Relaxed point defects in Y4LuCo4Al3 (Pmc21)

Each is one defect in a periodic cell, named by the atoms that it adds and removes. Nearby atoms may have rearranged, and its site needn't be the most stable one. Unless it was free, the lattice is the bulk crystal's, which may come from another functional.

One Y vacancy (Al24Co32Lu8Y31, net moment 0.2 μB), relaxed in r2SCAN:
95
Lattice="-9.2377 0 7.5261 0 0 15.0523 -18.4755 13.3764 15.0523" pbc="T T T"
Y -2.253 0.645 3.557
Lu -4.615 3.09 4.237
Al -6.928 2.388 6.072
Co -4.621 1.461 6.501
Y -9.21 3.874 7.766
Co -6.928 2.377 8.417
Y -8.901 0.796 9.152
Y -4.955 0.796 9.152
Al -11.554 4.152 9.996
Al -6.928 4.204 9.973
Co -9.241 5.44 10.283
Y -2.366 0.645 11.083
Y -11.535 7.042 11.057
Y -13.845 9.449 11.525
Lu -9.208 3.108 11.756
Lu -4.649 3.108 11.756
Co -11.542 4.607 12.448
Co -6.928 4.609 12.479
Al -13.858 5.893 12.734
Al -9.248 5.886 12.748
Al -6.928 2.293 13.616
Al -11.568 2.447 13.685
Al -16.166 9.212 13.744
Co -9.266 1.568 13.998
Co -4.59 1.568 13.998
Co -13.853 7.965 14.05
Y -11.565 6.332 14.841
Y -16.166 6.367 14.828
Y -13.884 3.874 15.292
Y -9.243 3.904 15.275
Lu -18.485 10.315 15.478
Co -11.682 2.158 16.137
Co -6.928 2.193 16.074
Co -16.166 8.84 16.24
Y -9.271 0.863 16.495
Y -4.586 0.863 16.495
Al -18.468 7.525 16.512
Al -13.864 7.525 16.512
Al -20.836 10.968 17.431
Al -6.928 4.14 17.513
Al -11.54 4.152 17.522
Al -16.166 11.167 17.466
Co -18.555 11.801 17.71
Co -13.853 5.44 17.809
Co -9.244 5.422 17.81
Y -6.928 0.593 18.587
Y -16.166 7.038 18.615
Y -11.559 7.042 18.583
Y -18.458 9.525 19.105
Y -13.874 9.525 19.105
Lu -9.242 3.09 19.289
Co -16.166 11.037 19.935
Co -20.646 11.225 19.882
Co -11.552 4.607 19.975
Co -6.928 4.598 19.967
Y -18.137 12.841 20.045
Y -23.035 12.55 20.14
Al -13.846 5.886 20.274
Al -9.236 5.893 20.26
Al -11.526 2.447 21.212
Al -16.166 9.104 21.299
Al -20.805 9.2 21.251
Co -9.235 1.461 21.554
Co -18.483 7.929 21.584
Co -13.849 7.929 21.584
Y -25.404 12.725 22.22
Y -16.166 6.302 22.392
Y -11.529 6.332 22.368
Y -20.795 12.859 22.362
Y -13.851 3.904 22.801
Lu -18.488 10.289 22.937
Lu -23.085 10.315 23.004
Co -11.412 2.158 23.663
Co -16.166 8.741 23.736
Co -20.789 8.787 23.729
Al -18.483 7.499 24.028
Al -13.849 7.499 24.028
Al -16.166 10.859 24.974
Al -20.733 10.968 24.957
Co -23.015 11.801 25.236
Co -18.428 11.839 25.156
Co -13.85 5.422 25.336
Y -16.166 7.034 26.114
Y -18.487 9.449 26.577
Co -20.923 11.225 27.408
Co -16.166 11.161 27.378
Y -23.433 12.841 27.571
Y -18.535 12.55 27.667
Al -20.764 9.2 28.778
Co -18.48 7.965 29.102
Y -20.775 12.859 29.888
Y -25.404 12.671 30.078
Lu -23.082 10.289 30.464
Co -20.781 8.787 31.255
Co -23.142 11.839 32.682
